Relaxed structures from a DFT study of interstitial H at the coincidence interface of RuAl(110) with N-terminated TiN(111)

They can include metastable forms and reference structures, such as a clean host or a free molecule. Learned potentials proposed many of the starting structures, and made any amorphous part.

A periodic cell (Al78HN84Ru78Ti63), relaxed in r2SCAN with the first 68 atoms held:
304
Lattice="-2.9827 8.4365 0 -17.8964 -4.2182 0 0.0428 -0.6317 20.9972" pbc="T T T"
Ti -6.276 -0.769 17.341
Ti -1.321 0.802 17.264
Ti -15.205 1.019 17.34
Ti -4.257 1.421 17.283
Ti -18.213 1.636 17.342
Ti -11.225 5.445 17.327
Ti -3.301 6.458 17.33
Ti -16.229 -4.036 17.393
Ti -11.24 -2.417 17.398
Ti -17.233 -1.185 17.447
Ti -9.238 -0.168 17.371
Ti -12.188 0.432 17.402
Ti -7.21 2.055 17.411
Ti -16.2 3.789 17.416
Ti -5.223 4.242 17.444
Ti -8.235 4.855 17.353
Ti -6.272 7.06 17.384
Ti -14.247 -1.791 17.511
Ti -10.185 2.658 17.452
Ti -13.209 3.204 17.458
Ti -2.273 3.633 17.485
N -17.883 -4.485 18.329
N -19.894 1.172 18.316
N -3.921 3.05 18.325
N -17.866 3.3 18.32
N -6.909 3.782 18.322
N -18.877 -1.853 18.401
N -2.942 0.342 18.428
N -14.887 2.618 18.404
N -9.933 4.431 18.433
N -4.916 5.973 18.383
N -15.898 -2.361 18.492
N -10.828 -0.698 18.526
N -16.986 0.495 18.493
N -5.899 0.877 18.505
N -8.864 1.602 18.53
N -11.845 2.06 18.506
N -12.892 4.904 18.521
N -12.853 -2.908 18.565
N -7.933 -1.406 18.616
N -13.88 -0.031 18.613
N -7.905 6.545 18.618
Ru -12.301 -0.96 19.931
Ru -15.267 -0.964 19.99
Ru -9.402 -0.799 20.03
Ru -6.415 -0.804 19.986
Al -1.974 1.276 20.005
Ru -18.279 -0.886 20.083
Ru -3.489 -0.833 20.1
Al -13.861 1.266 20.127
Ru -9.4 3.31 20.069
Ru -12.399 3.364 20.076
Al -10.833 5.459 20.068
Al -16.813 -3.007 20.161
Al -10.811 -3.02 20.215
Al -19.839 1.221 20.199
Al -16.813 1.253 20.227
Al -10.934 1.277 20.153
Al -7.927 1.266 20.227
Al -4.974 1.277 20.187
Ru -18.278 3.332 20.22
Ru -3.528 3.348 20.229
Ru -15.349 3.351 20.187
Ru -6.46 3.392 20.171
Al -7.901 5.463 20.235
Al -4.966 5.511 20.235
Ru -3.383 7.598 20.181
Al -13.825 -3.034 20.267
Ru -18.41 -2.355 1.167
Ru -15.41 -2.357 1.218
Ru -12.381 -2.333 1.227
Al -16.874 -0.253 1.245
Al -13.908 -0.258 1.243
Ru -15.364 1.836 1.179
Ru -12.411 1.835 1.155
Ru -9.445 1.836 1.205
Ru -18.371 1.867 1.205
Ru -6.456 1.866 1.216
Ru -3.454 1.896 1.179
Al -13.863 3.974 1.243
Al -10.917 3.967 1.204
Ru -12.383 6.114 1.183
Ru -9.459 6.098 1.153
Ru -6.477 6.096 1.246
Ru -3.478 6.084 1.21
Al -10.928 -0.243 1.261
Al -7.91 -0.238 1.274
Al -4.963 -0.228 1.27
Al -2.025 -0.237 1.258
Al -19.9 3.972 1.306
Al -16.862 3.974 1.317
Al -7.975 3.974 1.273
Al -4.987 3.988 1.345
Al -1.932 3.986 1.266
Al -16.912 -2.353 3.327
Al -13.898 -2.354 3.34
Al -10.895 -2.354 3.333
Ru -15.4 -0.246 3.338
Ru -12.411 -0.246 3.339
Ru -6.441 -0.24 3.349
Al -19.871 1.875 3.337
Al -16.882 1.87 3.322
Al -13.899 1.862 3.311
Al -10.927 1.861 3.317
Al -7.927 1.866 3.333
Al -4.942 1.875 3.337
Al -1.986 1.872 3.327
Ru -15.374 3.975 3.349
Ru -12.4 3.969 3.315
Ru -9.443 3.972 3.326
Al -10.911 6.083 3.322
Al -7.964 6.084 3.329
Al -4.958 6.086 3.344
Ru -18.376 -0.241 3.351
Ru -9.42 -0.245 3.353
Ru -3.473 -0.234 3.355
Ru -18.379 3.983 3.367
Ru -6.461 3.974 3.373
Ru -3.453 3.977 3.368
Ru -3.486 8.202 3.355
Ru -15.395 -2.35 5.435
Ru -12.392 -2.353 5.441
Ru -9.417 -2.355 5.436
Ru -18.4 -2.344 5.447
Al -10.914 -0.241 5.447
Ru -15.398 1.871 5.433
Ru -12.418 1.87 5.411
Ru -9.404 1.871 5.41
Ru -9.43 6.085 5.443
Ru -6.452 6.091 5.439
Al -16.894 -0.239 5.472
Al -13.905 -0.245 5.457
Al -7.906 -0.24 5.463
Al -4.962 -0.238 5.47
Al -1.998 -0.235 5.463
Ru -18.382 1.875 5.453
Ru -6.428 1.873 5.466
Ru -3.475 1.877 5.478
Al -19.878 3.986 5.458
Al -16.863 3.983 5.47
Al -13.891 3.977 5.465
Al -10.928 3.972 5.45
Al -7.94 3.981 5.454
Al -4.944 3.985 5.471
Al -1.981 3.984 5.479
Ru -3.465 6.092 5.457
Al -10.873 1.855 7.415
Al -10.866 -2.356 7.532
Al -16.912 -2.343 7.48
Al -13.872 -2.343 7.501
Ru -9.394 -0.254 7.545
Al -16.916 1.881 7.523
Al -13.928 1.866 7.492
Al -7.898 1.87 7.52
Al -10.909 6.074 7.522
Al -7.963 6.082 7.52
Al -4.95 6.088 7.536
Ru -6.415 -0.253 7.642
Ru -3.494 -0.269 7.611
Ru -0.513 -0.259 7.57
Ru -18.412 -0.21 7.616
Ru -15.399 -0.226 7.598
Ru -12.394 -0.24 7.581
Al -19.866 1.884 7.56
Al -4.958 1.878 7.591
Al -2.015 1.872 7.552
Ru -18.368 3.987 7.579
Ru -15.365 3.984 7.628
Ru -12.414 3.954 7.604
Ru -9.413 3.98 7.572
Ru -6.43 4.008 7.589
Ru -3.466 4.011 7.643
Ru -12.238 1.868 9.532
Al -19.909 4.019 9.53
Ru -18.386 -2.36 9.608
Ru -12.431 -2.393 9.626
Ru -15.468 -2.338 9.579
Al -16.926 -0.263 9.57
Al -13.882 -0.306 9.61
Al -10.858 -0.316 9.555
Al -7.933 -0.251 9.559
Al -2.045 -0.203 9.579
Ru -9.38 1.819 9.617
Al -7.907 3.942 9.568
Al -4.904 3.934 9.643
Al -16.933 4.033 9.644
Al -10.848 3.953 9.602
Ru -9.36 -2.395 9.695
Al -5.001 -0.245 9.727
Ru -3.436 1.848 9.719
Ru -15.513 1.902 9.663
Ru -6.433 1.9 9.724
Al -1.973 3.95 9.669
Ru -18.439 1.96 9.818
Al -13.848 3.934 9.781
Ru -9.417 6.018 9.807
Ru -6.438 6.012 9.766
H -13.866 1.544 9.897
Ru -3.548 6.173 9.866
N -7.938 -1.337 11.175
N -0.007 -0.327 11.232
N -1.954 5.238 11.182
N -7.909 6.612 11.184
N -2.953 0.302 11.273
N -16.762 0.483 11.312
N -3.997 3.146 11.29
N -17.846 3.356 11.316
N -6.98 3.603 11.269
N -9.943 4.333 11.294
N -5.016 5.899 11.271
N -18.852 -1.633 11.392
N -10.938 -0.769 11.41
N -5.911 0.775 11.361
N -14.879 2.821 11.417
N -12.904 4.86 11.364
N -12.878 -2.969 11.473
N -15.877 -2.319 11.484
N -13.855 -0.176 11.503
N -8.936 1.425 11.469
N -11.941 2.146 11.487
Ti -10.624 0.963 12.339
Ti -2.633 2.002 12.339
Ti -16.511 2.168 12.336
Ti -5.658 2.547 12.345
Ti -19.496 2.773 12.286
Ti -14.53 -3.416 12.414
Ti -17.541 -2.805 12.384
Ti -9.571 -1.855 12.415
Ti -7.61 0.35 12.441
Ti -13.566 1.557 12.393
Ti -8.633 3.15 12.384
Ti -3.659 4.773 12.394
Ti -6.605 5.372 12.425
Ti -4.605 7.622 12.396
Ti -12.544 -1.255 12.468
Ti -15.531 -0.654 12.457
Ti -4.62 -0.238 12.469
Ti -18.537 -0.041 12.469
Ti -11.586 3.78 12.503
Ti -14.524 4.404 12.525
Ti -9.566 5.975 12.457
N -1.317 0.841 13.641
N -18.196 1.66 13.633
N -2.298 3.658 13.648
N -5.281 4.229 13.637
N -3.29 6.453 13.607
N -6.278 7.036 13.641
N -16.226 -4.018 13.674
N -11.222 -2.381 13.749
N -17.201 -1.182 13.697
N -6.28 -0.794 13.684
N -9.253 -0.19 13.712
N -12.225 0.426 13.744
N -15.207 1.042 13.71
N -4.288 1.442 13.656
N -7.263 2.021 13.679
N -10.24 2.625 13.714
N -13.214 3.23 13.748
N -16.205 3.836 13.739
N -8.253 4.835 13.651
N -11.229 5.463 13.69
N -14.213 -1.807 13.752
Ti -17.868 -4.546 14.818
Ti -2.972 0.262 14.842
Ti -15.888 -2.307 14.937
Ti -18.882 -1.712 14.871
Ti -7.907 -1.324 14.908
Ti -10.867 -0.722 14.927
Ti -16.867 0.494 14.9
Ti -5.951 0.878 14.888
Ti -19.869 1.116 14.862
Ti -8.915 1.495 14.925
Ti -11.898 2.099 14.944
Ti -14.869 2.703 14.936
Ti -3.942 3.111 14.856
Ti -17.862 3.29 14.867
Ti -6.931 3.709 14.868
Ti -9.898 4.329 14.906
Ti -4.984 5.929 14.867
Ti -7.941 6.531 14.888
Ti -12.893 -2.907 14.985
Ti -13.878 -0.138 14.951
Ti -12.876 4.94 14.953
N -1.645 -0.853 16.047
N -14.535 -3.436 16.129
N -17.538 -2.852 16.063
N -4.617 -0.258 16.103
N -18.541 -0.06 16.1
N -7.592 0.371 16.145
N -2.633 1.978 16.054
N -16.544 2.164 16.108
N -5.607 2.579 16.081
N -19.532 2.792 16.053
N -8.583 3.184 16.114
N -11.557 3.764 16.142
N -3.623 4.778 16.058
N -6.596 5.396 16.08
N -9.567 6.001 16.111
N -9.568 -1.828 16.154
N -12.555 -1.25 16.192
N -15.549 -0.677 16.171
N -10.564 0.976 16.16
N -13.547 1.547 16.151
N -14.53 4.362 16.159

A periodic cell (Al78HN84Ru78Ti63), relaxed in r2SCAN with the first 68 atoms held:
304
Lattice="-2.9827 8.4365 0 -17.8964 -4.2182 0 0.0428 -0.6317 20.9972" pbc="T T T"
Ti -6.276 -0.769 17.341
Ti -1.321 0.802 17.264
Ti -15.205 1.019 17.34
Ti -4.257 1.421 17.283
Ti -18.213 1.636 17.342
Ti -11.225 5.445 17.327
Ti -3.301 6.458 17.33
Ti -16.229 -4.036 17.393
Ti -11.24 -2.417 17.398
Ti -17.233 -1.185 17.447
Ti -9.238 -0.168 17.371
Ti -12.188 0.432 17.402
Ti -7.21 2.055 17.411
Ti -16.2 3.789 17.416
Ti -5.223 4.242 17.444
Ti -8.235 4.855 17.353
Ti -6.272 7.06 17.384
Ti -14.247 -1.791 17.511
Ti -10.185 2.658 17.452
Ti -13.209 3.204 17.458
Ti -2.273 3.633 17.485
N -17.883 -4.485 18.329
N -19.894 1.172 18.316
N -3.921 3.05 18.325
N -17.866 3.3 18.32
N -6.909 3.782 18.322
N -18.877 -1.853 18.401
N -2.942 0.342 18.428
N -14.887 2.618 18.404
N -9.933 4.431 18.433
N -4.916 5.973 18.383
N -15.898 -2.361 18.492
N -10.828 -0.698 18.526
N -16.986 0.495 18.493
N -5.899 0.877 18.505
N -8.864 1.602 18.53
N -11.845 2.06 18.506
N -12.892 4.904 18.521
N -12.853 -2.908 18.565
N -7.933 -1.406 18.616
N -13.88 -0.031 18.613
N -7.905 6.545 18.618
Ru -12.301 -0.96 19.931
Ru -15.267 -0.964 19.99
Ru -9.402 -0.799 20.03
Ru -6.415 -0.804 19.986
Al -1.974 1.276 20.005
Ru -18.279 -0.886 20.083
Ru -3.489 -0.833 20.1
Al -13.861 1.266 20.127
Ru -9.4 3.31 20.069
Ru -12.399 3.364 20.076
Al -10.833 5.459 20.068
Al -16.813 -3.007 20.161
Al -10.811 -3.02 20.215
Al -19.839 1.221 20.199
Al -16.813 1.253 20.227
Al -10.934 1.277 20.153
Al -7.927 1.266 20.227
Al -4.974 1.277 20.187
Ru -18.278 3.332 20.22
Ru -3.528 3.348 20.229
Ru -15.349 3.351 20.187
Ru -6.46 3.392 20.171
Al -7.901 5.463 20.235
Al -4.966 5.511 20.235
Ru -3.383 7.598 20.181
Al -13.825 -3.034 20.267
Ru -18.408 -2.361 1.166
Ru -15.409 -2.364 1.218
Ru -12.38 -2.34 1.227
Al -16.872 -0.258 1.244
Al -13.906 -0.264 1.243
Ru -15.362 1.829 1.179
Ru -12.41 1.829 1.155
Ru -9.444 1.829 1.205
Ru -18.369 1.861 1.205
Ru -6.455 1.86 1.216
Ru -3.451 1.889 1.177
Al -13.861 3.967 1.243
Al -10.916 3.962 1.203
Ru -12.381 6.108 1.183
Ru -9.457 6.092 1.153
Ru -6.474 6.089 1.244
Ru -3.475 6.078 1.21
Al -10.927 -0.249 1.261
Al -7.908 -0.244 1.274
Al -4.96 -0.234 1.269
Al -2.023 -0.244 1.257
Al -19.897 3.966 1.305
Al -16.86 3.968 1.316
Al -7.973 3.968 1.273
Al -4.983 3.981 1.344
Al -1.929 3.98 1.264
Al -16.91 -2.365 3.324
Al -13.893 -2.367 3.338
Al -10.891 -2.367 3.332
Ru -15.397 -0.258 3.337
Ru -12.408 -0.258 3.339
Ru -6.435 -0.252 3.346
Al -13.896 1.85 3.315
Al -10.927 1.848 3.32
Al -19.863 1.863 3.339
Al -16.878 1.858 3.322
Al -7.928 1.853 3.335
Al -4.93 1.863 3.328
Al -1.98 1.86 3.326
Ru -15.369 3.962 3.348
Ru -12.396 3.956 3.316
Ru -9.441 3.959 3.326
Al -10.908 6.072 3.321
Al -7.959 6.071 3.327
Al -4.953 6.073 3.342
Ru -18.372 -0.254 3.35
Ru -9.418 -0.259 3.353
Ru -3.467 -0.248 3.353
Ru -18.375 3.97 3.366
Ru -6.456 3.961 3.371
Ru -3.445 3.966 3.366
Ru -3.482 8.189 3.354
Ru -18.394 -2.364 5.448
Ru -15.393 -2.371 5.427
Ru -12.386 -2.373 5.438
Ru -9.411 -2.375 5.435
Ru -12.415 1.85 5.42
Ru -15.396 1.852 5.438
Ru -9.408 1.851 5.412
Ru -6.408 1.855 5.446
Al -7.936 3.959 5.45
Ru -9.423 6.066 5.44
Ru -6.445 6.07 5.438
Al -16.891 -0.26 5.472
Al -13.9 -0.264 5.454
Al -10.913 -0.26 5.45
Al -7.9 -0.258 5.457
Al -4.948 -0.26 5.466
Al -1.991 -0.256 5.461
Ru -18.368 1.855 5.46
Ru -3.463 1.86 5.477
Al -19.872 3.964 5.455
Al -16.857 3.964 5.467
Al -13.884 3.956 5.463
Al -10.924 3.951 5.455
Al -4.931 3.969 5.467
Al -1.969 3.967 5.481
Ru -3.456 6.074 5.454
Al -10.887 1.837 7.447
Al -16.906 -2.37 7.483
Al -13.876 -2.366 7.481
Al -10.863 -2.382 7.531
Ru -9.387 -0.279 7.54
Al -13.941 1.836 7.506
Al -7.858 1.842 7.467
Al -10.896 6.043 7.518
Al -7.953 6.056 7.516
Al -4.938 6.066 7.533
Ru -15.397 -0.261 7.587
Ru -12.394 -0.258 7.586
Ru -6.398 -0.282 7.628
Ru -3.481 -0.289 7.612
Ru -0.505 -0.283 7.569
Ru -18.402 -0.232 7.626
Al -2.001 1.85 7.557
Al -19.856 1.859 7.553
Al -16.892 1.855 7.556
Al -4.944 1.855 7.587
Ru -12.411 3.93 7.608
Ru -9.404 3.949 7.572
Ru -18.359 3.958 7.576
Ru -15.36 3.96 7.618
Ru -6.413 3.988 7.579
Ru -3.453 3.987 7.643
Al -7.908 -0.307 9.539
Al -19.896 3.996 9.526
Ru -18.366 -2.394 9.616
Ru -15.448 -2.365 9.579
Ru -12.47 -2.422 9.603
Al -10.863 -0.415 9.561
Al -16.902 -0.28 9.567
Al -13.899 -0.268 9.598
Al -2.031 -0.221 9.584
Ru -12.37 1.847 9.569
Ru -9.266 1.794 9.553
Al -10.837 3.883 9.61
Al -7.874 3.941 9.559
Al -4.895 3.911 9.637
Al -16.919 3.967 9.625
Ru -9.348 -2.435 9.682
Al -4.989 -0.271 9.721
Ru -3.428 1.827 9.721
Ru -15.41 1.872 9.706
Ru -6.429 1.869 9.717
Al -1.96 3.915 9.685
Ru -18.454 1.93 9.819
Al -13.864 3.942 9.789
Ru -9.411 5.984 9.806
Ru -6.42 5.997 9.764
Ru -3.532 6.144 9.86
H -10.819 1.351 9.994
N -7.943 -1.34 11.182
N -0.013 -0.308 11.218
N -1.97 5.238 11.185
N -7.906 6.615 11.178
N -2.952 0.3 11.274
N -16.766 0.495 11.296
N -4.001 3.14 11.289
N -17.845 3.351 11.304
N -6.98 3.603 11.272
N -9.956 4.335 11.303
N -5.008 5.906 11.269
N -18.86 -1.621 11.38
N -10.932 -0.725 11.446
N -5.911 0.779 11.363
N -14.874 2.843 11.407
N -12.911 4.872 11.375
N -12.874 -2.952 11.471
N -15.881 -2.309 11.473
N -13.857 -0.175 11.484
N -8.974 1.448 11.491
N -11.958 2.152 11.52
Ti -13.591 1.575 12.329
Ti -2.638 2.002 12.34
Ti -16.52 2.176 12.34
Ti -19.502 2.782 12.289
Ti -14.534 -3.408 12.4
Ti -17.546 -2.796 12.384
Ti -9.579 -1.84 12.403
Ti -7.617 0.362 12.412
Ti -10.63 0.967 12.445
Ti -5.66 2.552 12.351
Ti -8.642 3.151 12.366
Ti -3.659 4.772 12.396
Ti -6.607 5.377 12.424
Ti -4.608 7.627 12.399
Ti -12.548 -1.246 12.464
Ti -15.537 -0.649 12.462
Ti -4.621 -0.237 12.468
Ti -18.543 -0.029 12.457
Ti -11.593 3.795 12.51
Ti -14.528 4.412 12.535
Ti -9.572 5.981 12.46
N -1.318 0.847 13.639
N -18.199 1.666 13.628
N -2.3 3.66 13.648
N -5.281 4.232 13.637
N -3.291 6.458 13.605
N -6.279 7.037 13.64
N -16.228 -4.011 13.668
N -14.217 -1.803 13.745
N -17.204 -1.173 13.691
N -6.286 -0.787 13.68
N -9.253 -0.182 13.719
N -15.213 1.048 13.704
N -4.289 1.444 13.657
N -7.267 2.024 13.678
N -10.244 2.64 13.73
N -16.21 3.841 13.736
N -8.256 4.84 13.65
N -11.236 5.471 13.695
N -11.224 -2.372 13.754
N -12.236 0.431 13.757
N -13.221 3.237 13.755
Ti -17.87 -4.542 14.817
Ti -2.972 0.265 14.84
Ti -15.888 -2.302 14.933
Ti -18.881 -1.708 14.866
Ti -7.915 -1.316 14.904
Ti -10.871 -0.726 14.946
Ti -13.874 -0.129 14.942
Ti -16.876 0.497 14.898
Ti -5.951 0.879 14.886
Ti -19.869 1.122 14.858
Ti -8.912 1.505 14.934
Ti -14.872 2.702 14.934
Ti -3.945 3.112 14.858
Ti -17.863 3.296 14.863
Ti -6.933 3.716 14.867
Ti -9.899 4.331 14.91
Ti -4.983 5.93 14.865
Ti -7.941 6.536 14.889
Ti -12.901 -2.901 14.979
Ti -11.914 2.106 14.956
Ti -12.88 4.95 14.957
N -1.644 -0.851 16.046
N -14.538 -3.432 16.128
N -17.539 -2.849 16.062
N -4.618 -0.255 16.103
N -18.541 -0.057 16.1
N -7.591 0.374 16.146
N -2.633 1.98 16.053
N -16.547 2.166 16.106
N -5.608 2.581 16.08
N -19.533 2.795 16.052
N -8.582 3.188 16.118
N -11.56 3.769 16.143
N -3.623 4.779 16.057
N -6.596 5.399 16.079
N -9.567 6.006 16.11
N -9.567 -1.827 16.158
N -12.56 -1.249 16.194
N -15.552 -0.675 16.167
N -10.565 0.979 16.163
N -13.553 1.549 16.153
N -14.534 4.364 16.157

A periodic cell (Al78HN84Ru78Ti63), relaxed in r2SCAN with the first 68 atoms held:
304
Lattice="-2.9827 8.4365 0 -17.8964 -4.2182 0 0.0428 -0.6317 20.9972" pbc="T T T"
Ti -6.276 -0.769 17.341
Ti -1.321 0.802 17.264
Ti -15.205 1.019 17.34
Ti -4.257 1.421 17.283
Ti -18.213 1.636 17.342
Ti -11.225 5.445 17.327
Ti -3.301 6.458 17.33
Ti -16.229 -4.036 17.393
Ti -11.24 -2.417 17.398
Ti -17.233 -1.185 17.447
Ti -9.238 -0.168 17.371
Ti -12.188 0.432 17.402
Ti -7.21 2.055 17.411
Ti -16.2 3.789 17.416
Ti -5.223 4.242 17.444
Ti -8.235 4.855 17.353
Ti -6.272 7.06 17.384
Ti -14.247 -1.791 17.511
Ti -10.185 2.658 17.452
Ti -13.209 3.204 17.458
Ti -2.273 3.633 17.485
N -17.883 -4.485 18.329
N -19.894 1.172 18.316
N -3.921 3.05 18.325
N -17.866 3.3 18.32
N -6.909 3.782 18.322
N -18.877 -1.853 18.401
N -2.942 0.342 18.428
N -14.887 2.618 18.404
N -9.933 4.431 18.433
N -4.916 5.973 18.383
N -15.898 -2.361 18.492
N -10.828 -0.698 18.526
N -16.986 0.495 18.493
N -5.899 0.877 18.505
N -8.864 1.602 18.53
N -11.845 2.06 18.506
N -12.892 4.904 18.521
N -12.853 -2.908 18.565
N -7.933 -1.406 18.616
N -13.88 -0.031 18.613
N -7.905 6.545 18.618
Ru -12.301 -0.96 19.931
Ru -15.267 -0.964 19.99
Ru -9.402 -0.799 20.03
Ru -6.415 -0.804 19.986
Al -1.974 1.276 20.005
Ru -18.279 -0.886 20.083
Ru -3.489 -0.833 20.1
Al -13.861 1.266 20.127
Ru -9.4 3.31 20.069
Ru -12.399 3.364 20.076
Al -10.833 5.459 20.068
Al -16.813 -3.007 20.161
Al -10.811 -3.02 20.215
Al -19.839 1.221 20.199
Al -16.813 1.253 20.227
Al -10.934 1.277 20.153
Al -7.927 1.266 20.227
Al -4.974 1.277 20.187
Ru -18.278 3.332 20.22
Ru -3.528 3.348 20.229
Ru -15.349 3.351 20.187
Ru -6.46 3.392 20.171
Al -7.901 5.463 20.235
Al -4.966 5.511 20.235
Ru -3.383 7.598 20.181
Al -13.825 -3.034 20.267
Ru -18.414 -2.356 1.165
Ru -15.412 -2.358 1.216
Ru -12.382 -2.337 1.228
Al -16.873 -0.254 1.246
Al -13.911 -0.261 1.249
Ru -15.365 1.834 1.179
Ru -12.41 1.831 1.155
Ru -9.447 1.833 1.208
Ru -18.373 1.863 1.204
Ru -6.458 1.863 1.219
Ru -3.457 1.893 1.181
Al -13.863 3.971 1.244
Al -10.917 3.965 1.203
Ru -12.383 6.112 1.184
Ru -9.46 6.096 1.154
Ru -6.479 6.093 1.247
Ru -3.48 6.079 1.211
Al -10.93 -0.247 1.263
Al -7.912 -0.24 1.276
Al -4.965 -0.231 1.271
Al -2.028 -0.24 1.258
Al -19.91 3.969 1.297
Al -16.861 3.972 1.315
Al -7.977 3.971 1.275
Al -4.989 3.984 1.346
Al -1.935 3.984 1.266
Al -16.918 -2.355 3.323
Al -13.905 -2.354 3.339
Al -10.896 -2.359 3.336
Ru -12.41 -0.252 3.343
Ru -15.406 -0.241 3.347
Al -19.873 1.866 3.341
Al -16.891 1.87 3.322
Al -13.889 1.86 3.304
Al -10.932 1.855 3.327
Al -7.934 1.861 3.34
Al -4.945 1.869 3.339
Al -1.989 1.867 3.329
Ru -18.398 3.977 3.344
Ru -15.373 3.971 3.348
Ru -12.397 3.965 3.314
Ru -9.447 3.967 3.33
Al -10.913 6.08 3.323
Al -7.968 6.078 3.331
Al -4.961 6.08 3.345
Ru -18.381 -0.247 3.35
Ru -9.423 -0.249 3.357
Ru -6.445 -0.244 3.351
Ru -3.477 -0.24 3.356
Ru -6.465 3.968 3.376
Ru -3.457 3.97 3.37
Ru -3.491 8.196 3.355
Ru -12.391 -2.369 5.448
Ru -9.414 -2.359 5.439
Ru -15.416 -2.346 5.431
Ru -15.386 1.834 5.421
Ru -12.425 1.861 5.431
Ru -9.415 1.864 5.424
Al -16.926 4.029 5.396
Ru -9.435 6.077 5.447
Ru -6.457 6.082 5.441
Ru -18.406 -2.357 5.451
Al -13.895 -0.268 5.463
Al -16.915 -0.248 5.478
Al -10.92 -0.247 5.456
Al -7.911 -0.243 5.468
Al -4.966 -0.247 5.473
Al -2.002 -0.247 5.465
Ru -18.38 1.866 5.465
Ru -6.433 1.867 5.468
Ru -3.48 1.867 5.48
Al -19.88 3.975 5.456
Al -13.871 3.978 5.456
Al -10.935 3.962 5.461
Al -7.948 3.972 5.459
Al -4.948 3.977 5.475
Al -1.984 3.975 5.48
Ru -3.468 6.081 5.457
H -15.933 2.946 6.541
Al -16.916 -2.363 7.492
Al -13.893 -2.343 7.487
Al -10.853 -2.344 7.534
Al -13.931 1.839 7.549
Al -10.894 1.85 7.454
Al -7.902 1.864 7.523
Al -10.915 6.064 7.529
Al -7.971 6.072 7.523
Al -4.952 6.075 7.536
Ru -9.399 -0.253 7.553
Ru -6.42 -0.263 7.644
Ru -3.498 -0.283 7.615
Ru -0.514 -0.274 7.572
Ru -18.432 -0.243 7.631
Ru -15.413 -0.245 7.593
Ru -12.401 -0.25 7.595
Al -16.97 1.808 7.618
Al -2.023 1.849 7.558
Al -19.873 1.869 7.557
Al -4.963 1.866 7.593
Ru -12.425 3.942 7.62
Ru -18.358 3.971 7.581
Ru -9.423 3.97 7.582
Ru -6.436 3.999 7.592
Ru -3.471 3.995 7.646
Ru -15.346 4.013 7.687
Al -19.904 4.013 9.528
Ru -18.387 -2.386 9.617
Ru -12.457 -2.399 9.607
Ru -15.454 -2.346 9.587
Al -16.927 -0.285 9.576
Al -10.867 -0.311 9.566
Al -7.936 -0.259 9.563
Al -13.902 -0.236 9.599
Al -2.049 -0.22 9.582
Ru -12.306 1.849 9.575
Ru -9.377 1.811 9.625
Al -10.866 3.922 9.611
Al -7.914 3.934 9.57
Al -4.907 3.923 9.645
Ru -9.366 -2.399 9.699
Al -5.009 -0.26 9.728
Ru -3.444 1.831 9.724
Ru -15.468 1.864 9.72
Ru -6.437 1.891 9.725
Al -1.984 3.922 9.69
Al -16.936 3.99 9.657
Ru -18.479 1.941 9.818
Al -13.846 3.912 9.825
Ru -9.427 6.005 9.81
Ru -6.439 5.998 9.767
Ru -3.542 6.158 9.865
N -7.938 -1.341 11.179
N -0.009 -0.313 11.227
N -1.97 5.239 11.19
N -7.91 6.613 11.181
N -2.951 0.3 11.277
N -16.75 0.496 11.299
N -3.997 3.145 11.292
N -17.844 3.345 11.313
N -6.978 3.603 11.268
N -9.944 4.329 11.293
N -5.014 5.905 11.271
N -18.854 -1.621 11.389
N -10.929 -0.766 11.418
N -5.912 0.774 11.365
N -14.861 2.845 11.399
N -12.898 4.865 11.373
N -12.872 -2.963 11.464
N -15.877 -2.312 11.482
N -13.843 -0.185 11.482
N -8.933 1.424 11.476
N -11.922 2.16 11.478
Ti -13.57 1.574 12.311
Ti -2.634 2.002 12.341
Ti -5.657 2.547 12.346
Ti -19.495 2.783 12.297
Ti -14.527 -3.41 12.405
Ti -17.541 -2.798 12.385
Ti -9.571 -1.853 12.415
Ti -7.608 0.35 12.444
Ti -10.619 0.965 12.351
Ti -16.505 2.174 12.356
Ti -8.631 3.151 12.385
Ti -3.653 4.774 12.396
Ti -6.602 5.373 12.428
Ti -4.604 7.625 12.399
Ti -12.54 -1.251 12.472
Ti -15.526 -0.646 12.457
Ti -4.618 -0.238 12.469
Ti -18.536 -0.028 12.459
Ti -11.584 3.786 12.52
Ti -14.524 4.406 12.537
Ti -9.565 5.975 12.457
N -1.315 0.847 13.64
N -18.193 1.665 13.632
N -2.296 3.66 13.649
N -5.279 4.23 13.638
N -3.289 6.457 13.608
N -6.276 7.036 13.642
N -16.224 -4.012 13.671
N -14.21 -1.805 13.745
N -17.199 -1.173 13.693
N -6.277 -0.794 13.686
N -9.249 -0.189 13.717
N -12.222 0.429 13.741
N -15.201 1.048 13.698
N -4.286 1.443 13.656
N -7.261 2.022 13.681
N -10.236 2.627 13.717
N -13.211 3.228 13.747
N -16.203 3.839 13.737
N -8.251 4.835 13.652
N -11.226 5.465 13.695
N -11.217 -2.377 13.752
Ti -17.868 -4.542 14.819
Ti -2.97 0.264 14.842
Ti -15.882 -2.304 14.934
Ti -18.879 -1.709 14.869
Ti -7.904 -1.324 14.909
Ti -10.861 -0.722 14.931
Ti -13.875 -0.13 14.939
Ti -16.871 0.495 14.899
Ti -5.947 0.878 14.889
Ti -19.865 1.12 14.861
Ti -8.914 1.498 14.928
Ti -11.901 2.095 14.94
Ti -14.86 2.699 14.93
Ti -3.942 3.112 14.858
Ti -17.858 3.295 14.865
Ti -6.929 3.71 14.87
Ti -9.894 4.328 14.91
Ti -4.981 5.93 14.867
Ti -7.938 6.531 14.889
Ti -12.892 -2.904 14.981
Ti -12.874 4.944 14.957
N -1.643 -0.852 16.047
N -14.534 -3.433 16.128
N -17.537 -2.849 16.062
N -4.616 -0.258 16.104
N -18.538 -0.058 16.1
N -7.591 0.371 16.146
N -13.547 1.547 16.15
N -2.632 1.98 16.053
N -16.542 2.165 16.106
N -5.606 2.58 16.081
N -19.53 2.795 16.053
N -8.581 3.184 16.117
N -11.557 3.764 16.141
N -3.621 4.779 16.058
N -6.594 5.396 16.08
N -9.565 6.001 16.112
N -9.566 -1.829 16.156
N -12.555 -1.248 16.19
N -15.547 -0.675 16.167
N -10.564 0.977 16.16
N -14.529 4.362 16.158
